Relaxed structures: P63/mmc ZrNi3(10-11) on F-43m BAs(110)

2 cells of ZrNi3(10-11) on 4 of BAs(110), with [11-2-3] along [1-10]; the film is strained by +3.1% and −4.2% in the plane and +0.5% along its normal. The learned potential PET-MAD placed the film on the substrate, for up to three pairs of terminations. DFT then relaxed up to 6 Å on each side of the interface, with the rest of the substrate held and the rest of the film rigid, and the same atoms of each slab alone.

The strained slab of P63/mmc ZrNi3(10-11) alone (48 Ni and 16 Zr atoms), relaxed in r2SCAN+rVV10:
64
Lattice="-6.7606 0 0 -3.3803 -9.5609 0 0 0 25.6" pbc="T T F"
Ni -8.439 -5.82 7.145
Ni -6.748 -1.04 7.145
Ni -9.221 -8.209 7.168
Ni -7.532 -3.428 7.168
Ni -4.739 -7.323 7.722
Ni -3.853 -4.789 7.7
Ni -3.05 -2.543 7.722
Ni -2.162 -0.009 7.7
Zr -6.312 -5.299 8.525
Zr -4.622 -0.519 8.525
Ni -7.046 -7.728 8.569
Ni -5.356 -2.947 8.569
Ni -3.651 -9.061 9.098
Ni -1.961 -4.281 9.098
Zr -2.763 -6.687 9.218
Zr -1.073 -1.907 9.218
Ni -5.984 -9.411 10.103
Ni -5.189 -7.162 10.131
Ni -4.294 -4.63 10.103
Ni -3.499 -2.382 10.131
Ni -8.281 -8.504 10.708
Ni -7.474 -6.219 10.739
Ni -6.591 -3.724 10.708
Ni -5.784 -1.439 10.739
Zr -3.936 -8.966 11.706
Zr -2.245 -4.186 11.706
Ni -2.977 -6.621 11.849
Ni -1.287 -1.84 11.849
Ni -6.407 -7.941 12.173
Ni -4.717 -3.161 12.173
Zr -5.464 -5.587 12.264
Zr -3.773 -0.807 12.264
Ni -8.675 -8.321 13.242
Ni -6.985 -3.541 13.242
Ni -7.865 -6.06 13.263
Ni -6.175 -1.279 13.263
Ni -4.264 -7.377 13.848
Ni -2.573 -2.596 13.848
Ni -3.463 -5.119 13.867
Ni -1.773 -0.339 13.867
Zr -6.683 -7.845 14.836
Zr -4.993 -3.064 14.836
Ni -5.733 -5.497 14.928
Ni -4.043 -0.716 14.928
Zr -9.892 -9.255 15.337
Ni -9.159 -6.82 15.347
Zr -8.202 -4.474 15.337
Ni -7.469 -2.039 15.347
Ni -4.663 -7.217 16.36
Ni -3.853 -4.931 16.373
Ni -2.973 -2.436 16.36
Ni -2.163 -0.151 16.373
Ni -7.925 -8.722 17.032
Ni -7.083 -6.278 17.001
Ni -6.235 -3.941 17.032
Ni -5.393 -1.498 17.001
Ni -3.446 -9.127 17.828
Ni -1.756 -4.347 17.828
Zr -2.706 -6.696 17.999
Zr -1.016 -1.915 17.999
Ni -5.171 -5.715 18.248
Ni -3.481 -0.934 18.248
Zr -5.823 -8.176 18.435
Zr -4.132 -3.396 18.435

The interface (56 As, 56 B, 48 Ni and 16 Zr atoms), relaxed in r2SCAN+rVV10:
176
Lattice="-6.7606 0 0 -3.3803 -9.5609 0 0 0 50.4" pbc="T T F"
As -6.764 -8.444 7.675
As -3.384 -8.444 7.675
As -6.764 -3.664 7.675
As -3.384 -3.664 7.675
B -8.454 -7.442 8.201
B -5.073 -7.442 8.201
B -5.073 -2.662 8.201
B -1.693 -2.662 8.201
As -8.451 -5.95 9.516
As -5.071 -5.95 9.516
B -6.762 -4.785 9.501
B -3.381 -4.785 9.501
As -5.071 -1.169 9.516
As -1.69 -1.169 9.516
B -3.381 -0.005 9.501
B -0.001 -0.005 9.501
As -6.758 -8.373 11.202
As -3.378 -8.373 11.202
B -8.448 -7.178 11.219
B -5.068 -7.178 11.219
As -6.758 -3.592 11.202
As -3.378 -3.592 11.202
B -5.068 -2.397 11.219
B -1.688 -2.397 11.219
As -8.451 -5.976 12.894
As -5.07 -5.976 12.894
B -6.761 -4.78 12.894
B -3.38 -4.78 12.894
As -5.07 -1.195 12.894
As -1.69 -1.195 12.894
B -3.38 0 12.894
B 0 0 12.894
As -6.761 -8.366 14.584
As -3.38 -8.366 14.584
B -8.451 -7.171 14.584
B -5.07 -7.171 14.584
As -6.761 -3.585 14.584
As -3.38 -3.585 14.584
B -5.07 -2.39 14.584
B -1.69 -2.39 14.584
As -8.451 -5.976 16.274
As -5.07 -5.976 16.274
B -6.761 -4.78 16.274
B -3.38 -4.78 16.274
As -5.07 -1.195 16.274
As -1.69 -1.195 16.274
B -3.38 0 16.274
B 0 0 16.274
As -6.761 -8.366 17.965
As -3.38 -8.366 17.965
B -8.451 -7.171 17.965
B -5.07 -7.171 17.965
As -6.761 -3.585 17.965
As -3.38 -3.585 17.965
B -5.07 -2.39 17.965
B -1.69 -2.39 17.965
As -8.451 -5.976 19.655
As -5.07 -5.976 19.655
B -6.761 -4.78 19.655
B -3.38 -4.78 19.655
As -5.07 -1.195 19.655
As -1.69 -1.195 19.655
B -3.38 0 19.655
B 0 0 19.655
As -6.761 -8.366 21.345
As -3.38 -8.366 21.345
B -8.451 -7.171 21.345
B -5.07 -7.171 21.345
As -6.761 -3.585 21.345
As -3.38 -3.585 21.345
B -5.07 -2.39 21.345
B -1.69 -2.39 21.345
As -8.451 -5.976 23.035
As -5.07 -5.976 23.035
B -6.761 -4.78 23.035
B -3.38 -4.78 23.035
As -5.07 -1.195 23.035
As -1.69 -1.195 23.035
B -3.38 0 23.035
B 0 0 23.035
As -6.761 -8.366 24.725
As -3.38 -8.366 24.725
B -8.451 -7.171 24.725
B -5.07 -7.171 24.725
As -6.761 -3.585 24.725
As -3.38 -3.585 24.725
B -5.07 -2.39 24.725
B -1.69 -2.39 24.725
As -5.064 -5.95 26.421
As -8.477 -5.945 26.366
B -6.769 -4.77 26.437
B -3.388 -4.758 26.439
As -5.067 -1.219 26.419
As -1.681 -1.226 26.405
B -3.357 -0.046 26.358
B -0.011 -0.026 26.444
As -6.743 -8.327 27.944
B -8.493 -7.248 27.897
B -5.058 -7.137 28.092
B -5.062 -2.439 28.096
B -1.701 -2.383 28.113
As -3.422 -8.393 28.169
As -6.774 -3.611 28.189
As -3.357 -3.601 28.206
B -6.931 -9.311 29.639
As -8.174 -6.427 29.675
As -5.145 -1.154 29.718
B -6.798 -4.889 29.849
As -1.733 -1.139 29.783
As -4.991 -5.967 29.9
B -3.385 -9.535 30.034
B -3.377 -4.636 30.081
Ni -7.499 -7.978 31.148
Ni -8.408 -4.885 31.169
Ni -2.562 -2.864 31.216
Ni -3.429 -0.632 31.316
Zr -3.262 -7.312 31.855
Zr -5.046 -2.634 32.058
Ni -5.665 -0.053 32.092
Ni -3.828 -4.782 32.16
Zr -6.366 -5.904 32.418
Zr -1.273 -1.041 32.583
Ni -5.699 -8.334 32.702
Ni -7.357 -3.504 32.699
Ni -8.004 -7.91 33.56
Ni -2.045 -5.481 33.605
Ni -2.903 -3.125 33.63
Ni -3.832 -0.673 33.635
Ni -3.543 -8.854 34.13
Ni -4.419 -6.418 34.079
Ni -5.252 -4.17 34.16
Ni -6.133 -1.612 34.191
Zr -5.982 -8.441 35.196
Ni -6.712 -6.02 35.192
Zr -7.662 -3.668 35.211
Ni -1.653 -1.232 35.235
Ni -8.472 -9.466 35.626
Ni -3.395 -4.71 35.601
Zr -9.204 -7.038 35.715
Zr -4.135 -2.27 35.732
Ni -3.964 -9.097 36.689
Ni -4.844 -6.578 36.709
Ni -5.654 -4.317 36.689
Ni -6.534 -1.798 36.709
Ni -7.203 -7.518 37.313
Ni -8.012 -5.255 37.291
Ni -2.132 -2.737 37.313
Ni -2.941 -0.475 37.291
Zr -3.648 -4.786 38.271
Zr -5.338 -0.005 38.271
Ni -2.714 -7.142 38.379
Ni -4.404 -2.361 38.379
Zr -5.201 -8.167 38.806
Ni -6.141 -5.813 38.772
Zr -6.892 -3.387 38.806
Ni -1.07 -1.033 38.772
Ni -7.599 -7.706 39.833
Ni -8.411 -5.429 39.815
Ni -2.529 -2.925 39.833
Ni -3.341 -0.649 39.815
Ni -3.207 -8.694 40.377
Ni -4.054 -6.343 40.361
Ni -4.897 -3.914 40.377
Ni -5.744 -1.563 40.361
Ni -5.457 -8.253 41.396
Ni -7.147 -3.473 41.396
Zr -6.468 -5.931 41.486
Zr -1.397 -1.151 41.486
Ni -8.97 -6.957 41.743
Ni -3.899 -2.176 41.743
Zr -7.876 -9.254 41.946
Zr -2.805 -4.474 41.946
Ni -3.524 -8.803 42.775
Ni -4.341 -6.48 42.77
Ni -5.214 -4.023 42.775
Ni -6.031 -1.7 42.77

The strained slab of P63/mmc ZrNi3(10-11) alone (48 Ni and 16 Zr atoms), relaxed in r2SCAN+rVV10:
64
Lattice="-6.7606 0 0 -3.3803 -9.5609 0 0 0 25.6" pbc="T T F"
Ni -7.672 -7.857 7.046
Ni -8.555 -5.354 7.046
Ni -2.602 -3.076 7.046
Ni -3.485 -0.574 7.046
Zr -3.343 -7.397 7.791
Zr -5.033 -2.617 7.791
Ni -3.946 -4.913 8.048
Ni -5.636 -0.132 8.048
Zr -6.419 -5.942 8.327
Zr -1.349 -1.162 8.327
Ni -5.703 -8.386 8.391
Ni -7.393 -3.606 8.391
Ni -8.001 -7.967 9.409
Ni -2.08 -5.522 9.427
Ni -2.93 -3.187 9.409
Ni -3.77 -0.742 9.427
Ni -3.6 -8.939 9.958
Ni -4.471 -6.45 9.973
Ni -5.291 -4.158 9.958
Ni -6.161 -1.67 9.973
Zr -5.989 -8.474 10.986
Ni -6.736 -6.048 11.022
Zr -7.679 -3.694 10.986
Ni -1.666 -1.268 11.022
Ni -8.476 -9.508 11.394
Ni -3.405 -4.728 11.394
Zr -9.22 -7.08 11.527
Zr -4.149 -2.299 11.527
Ni -3.978 -9.126 12.488
Ni -4.858 -6.607 12.508
Ni -5.668 -4.345 12.488
Ni -6.548 -1.826 12.508
Ni -7.216 -7.546 13.112
Ni -8.026 -5.284 13.091
Ni -2.146 -2.766 13.112
Ni -2.955 -0.503 13.091
Zr -3.661 -4.814 14.07
Zr -5.351 -0.033 14.07
Ni -2.728 -7.17 14.179
Ni -4.418 -2.39 14.179
Zr -5.215 -8.195 14.606
Ni -6.154 -5.842 14.571
Zr -6.905 -3.415 14.606
Ni -1.084 -1.061 14.571
Ni -7.613 -7.734 15.633
Ni -8.425 -5.457 15.614
Ni -2.543 -2.954 15.633
Ni -3.355 -0.677 15.614
Ni -3.221 -8.723 16.177
Ni -4.068 -6.372 16.16
Ni -4.911 -3.942 16.177
Ni -5.758 -1.591 16.16
Ni -5.471 -8.282 17.195
Ni -7.161 -3.501 17.195
Zr -6.481 -5.959 17.286
Zr -1.411 -1.179 17.286
Ni -8.984 -6.985 17.542
Ni -3.913 -2.205 17.542
Zr -7.89 -9.282 17.746
Zr -2.819 -4.502 17.746
Ni -3.538 -8.832 18.575
Ni -4.355 -6.509 18.569
Ni -5.228 -4.051 18.575
Ni -6.045 -1.728 18.569

The interface (56 As, 56 B, 48 Ni and 16 Zr atoms), relaxed in r2SCAN+rVV10:
176
Lattice="-6.7606 0 0 -3.3803 -9.5609 0 0 0 50.4" pbc="T T F"
As -6.764 -8.444 7.621
As -3.384 -8.444 7.621
As -6.764 -3.664 7.621
As -3.384 -3.664 7.621
B -8.454 -7.442 8.148
B -5.073 -7.442 8.148
B -5.073 -2.662 8.148
B -1.693 -2.662 8.148
B -6.762 -4.785 9.447
B -3.381 -4.785 9.447
B -3.381 -0.005 9.447
B -0.001 -0.005 9.447
As -8.451 -5.95 9.463
As -5.071 -5.95 9.463
As -5.071 -1.169 9.463
As -1.69 -1.169 9.463
As -6.758 -8.373 11.149
As -3.378 -8.373 11.149
As -6.758 -3.592 11.149
As -3.378 -3.592 11.149
B -8.448 -7.178 11.166
B -5.068 -7.178 11.166
B -5.068 -2.397 11.166
B -1.688 -2.397 11.166
As -8.451 -5.976 12.841
As -5.07 -5.976 12.841
B -6.761 -4.78 12.841
B -3.38 -4.78 12.841
As -5.07 -1.195 12.841
As -1.69 -1.195 12.841
B -3.38 0 12.841
B 0 0 12.841
As -6.761 -8.366 14.531
As -3.38 -8.366 14.531
B -8.451 -7.171 14.531
B -5.07 -7.171 14.531
As -6.761 -3.585 14.531
As -3.38 -3.585 14.531
B -5.07 -2.39 14.531
B -1.69 -2.39 14.531
As -8.451 -5.976 16.221
As -5.07 -5.976 16.221
B -6.761 -4.78 16.221
B -3.38 -4.78 16.221
As -5.07 -1.195 16.221
As -1.69 -1.195 16.221
B -3.38 0 16.221
B 0 0 16.221
As -6.761 -8.366 17.912
As -3.38 -8.366 17.912
B -8.451 -7.171 17.912
B -5.07 -7.171 17.912
As -6.761 -3.585 17.912
As -3.38 -3.585 17.912
B -5.07 -2.39 17.912
B -1.69 -2.39 17.912
As -8.451 -5.976 19.602
As -5.07 -5.976 19.602
B -6.761 -4.78 19.602
B -3.38 -4.78 19.602
As -5.07 -1.195 19.602
As -1.69 -1.195 19.602
B -3.38 0 19.602
B 0 0 19.602
As -6.761 -8.366 21.292
As -3.38 -8.366 21.292
B -8.451 -7.171 21.292
B -5.07 -7.171 21.292
As -6.761 -3.585 21.292
As -3.38 -3.585 21.292
B -5.07 -2.39 21.292
B -1.69 -2.39 21.292
As -8.451 -5.976 22.982
As -5.07 -5.976 22.982
B -6.761 -4.78 22.982
B -3.38 -4.78 22.982
As -5.07 -1.195 22.982
As -1.69 -1.195 22.982
B -3.38 0 22.982
B 0 0 22.982
As -6.761 -8.366 24.672
As -3.38 -8.366 24.672
B -8.451 -7.171 24.672
B -5.07 -7.171 24.672
As -6.761 -3.585 24.672
As -3.38 -3.585 24.672
B -5.07 -2.39 24.672
B -1.69 -2.39 24.672
As -5.056 -5.98 26.337
B -6.754 -4.794 26.332
As -5.069 -1.196 26.342
As -8.446 -5.976 26.356
B -3.371 -4.788 26.375
As -1.704 -1.193 26.373
B -6.758 -0.007 26.388
B -3.391 -0.005 26.358
B -8.452 -7.166 28.032
B -5.05 -7.213 27.963
As -6.778 -3.548 27.979
B -5.054 -2.412 27.987
As -3.356 -8.385 28.115
As -6.735 -8.349 28.055
As -3.41 -3.613 28.111
B -1.71 -2.398 28.059
B -6.784 -4.768 29.54
As -5.194 -6.073 29.64
As -4.961 -1.188 29.639
B -3.263 -0.032 29.677
As -8.653 -6.039 29.804
As -1.545 -1.188 29.772
B -10.012 -9.508 29.919
B -3.611 -4.792 29.874
Ni -7.015 -5.271 31.292
Zr -2.194 -3.527 31.448
Zr -7.526 -8.005 31.522
Ni -3.128 -0.922 31.518
Zr -3.925 -6.815 31.948
Ni -4.691 -4.397 31.93
Ni -9.821 -9.097 31.966
Zr -5.686 -2.035 32.071
Ni -5.449 -8.791 33.004
Ni -1.26 -1.534 33.024
Ni -6.208 -6.353 33.19
Ni -7.016 -3.983 33.158
Ni -2.652 -5 33.544
Ni -3.554 -2.484 33.499
Ni -4.377 -0.214 33.536
Ni -8.657 -7.261 33.643
Zr -3.414 -9.307 34.617
Zr -5.017 -4.511 34.622
Ni -4.145 -6.891 34.659
Ni -5.842 -2.096 34.685
Ni -2.536 -0.79 35.045
Ni -7.572 -5.551 35.088
Zr -6.642 -7.938 35.191
Zr -1.585 -3.118 35.187
Ni -3.077 -5.186 36.127
Ni -3.973 -2.654 36.131
Ni -4.787 -0.4 36.11
Ni -9.045 -7.448 36.152
Ni -5.434 -6.121 36.735
Ni -7.124 -1.341 36.735
Ni -4.625 -8.384 36.757
Ni -6.315 -3.603 36.757
Zr -7.837 -5.649 37.735
Zr -2.766 -0.869 37.735
Ni -6.909 -8.006 37.823
Ni -1.839 -3.226 37.823
Ni -3.569 -6.683 38.147
Ni -5.26 -1.903 38.147
Zr -9.378 -9.031 38.283
Zr -4.308 -4.251 38.283
Ni -5.038 -8.573 39.285
Ni -5.848 -6.293 39.257
Ni -6.728 -3.793 39.285
Ni -0.777 -1.512 39.257
Ni -7.339 -9.475 39.878
Ni -8.134 -7.227 39.855
Ni -2.269 -4.695 39.878
Ni -3.064 -2.447 39.855
Zr -3.796 -6.753 40.776
Zr -5.486 -1.972 40.776
Ni -9.652 -9.122 40.895
Ni -4.582 -4.341 40.895
Ni -6.3 -7.793 41.408
Ni -1.229 -3.012 41.408
Zr -7.041 -5.37 41.481
Zr -1.971 -0.59 41.481
Ni -8.614 -7.395 42.302
Ni -2.729 -4.883 42.318
Ni -3.543 -2.614 42.302
Ni -4.419 -0.103 42.318
Ni -4.138 -8.252 42.803
Ni -4.903 -5.918 42.833
Ni -5.828 -3.472 42.803
Ni -6.593 -1.137 42.833

The strained slab of P63/mmc ZrNi3(10-11) alone (48 Ni and 16 Zr atoms), relaxed in r2SCAN+rVV10:
64
Lattice="-6.7606 0 0 -3.3803 -9.5609 0 0 0 25.6" pbc="T T F"
Zr -7.466 -8.235 7.146
Zr -2.396 -3.454 7.146
Ni -8.173 -5.802 7.32
Ni -3.103 -1.021 7.32
Zr -3.833 -6.782 7.617
Zr -5.523 -2.001 7.617
Ni -9.876 -9.222 7.765
Ni -4.806 -4.442 7.765
Ni -5.394 -8.82 8.554
Ni -6.246 -6.345 8.593
Ni -7.084 -4.04 8.554
Ni -1.175 -1.565 8.593
Ni -8.639 -7.301 9.233
Ni -2.697 -5.002 9.223
Ni -3.569 -2.521 9.233
Ni -4.387 -0.222 9.223
Ni -4.143 -6.892 10.241
Ni -5.833 -2.111 10.241
Zr -3.418 -9.329 10.264
Zr -5.108 -4.548 10.263
Ni -7.578 -5.579 10.657
Ni -2.508 -0.798 10.657
Zr -6.614 -7.923 10.761
Zr -1.543 -3.143 10.761
Ni -9.033 -7.457 11.743
Ni -3.076 -5.193 11.725
Ni -3.963 -2.676 11.743
Ni -4.766 -0.412 11.725
Ni -5.436 -6.139 12.338
Ni -7.126 -1.358 12.338
Ni -4.627 -8.401 12.36
Ni -6.317 -3.621 12.36
Zr -7.839 -5.667 13.338
Zr -2.768 -0.887 13.338
Ni -6.911 -8.024 13.426
Ni -1.841 -3.243 13.426
Ni -3.571 -6.701 13.75
Ni -5.261 -1.92 13.75
Zr -9.38 -9.049 13.887
Zr -4.31 -4.268 13.887
Ni -5.04 -8.591 14.889
Ni -5.85 -6.31 14.86
Ni -6.73 -3.81 14.889
Ni -0.779 -1.53 14.86
Ni -7.341 -9.493 15.481
Ni -8.136 -7.245 15.458
Ni -2.271 -4.713 15.481
Ni -3.066 -2.465 15.458
Zr -3.798 -6.771 16.379
Zr -5.488 -1.99 16.379
Ni -9.654 -9.14 16.499
Ni -4.584 -4.359 16.499
Ni -6.302 -7.811 17.011
Ni -1.231 -3.03 17.011
Zr -7.043 -5.388 17.084
Zr -1.973 -0.608 17.084
Ni -8.616 -7.412 17.905
Ni -2.731 -4.901 17.921
Ni -3.545 -2.632 17.905
Ni -4.421 -0.121 17.921
Ni -4.14 -8.27 18.406
Ni -4.905 -5.935 18.436
Ni -5.83 -3.489 18.406
Ni -6.595 -1.155 18.436
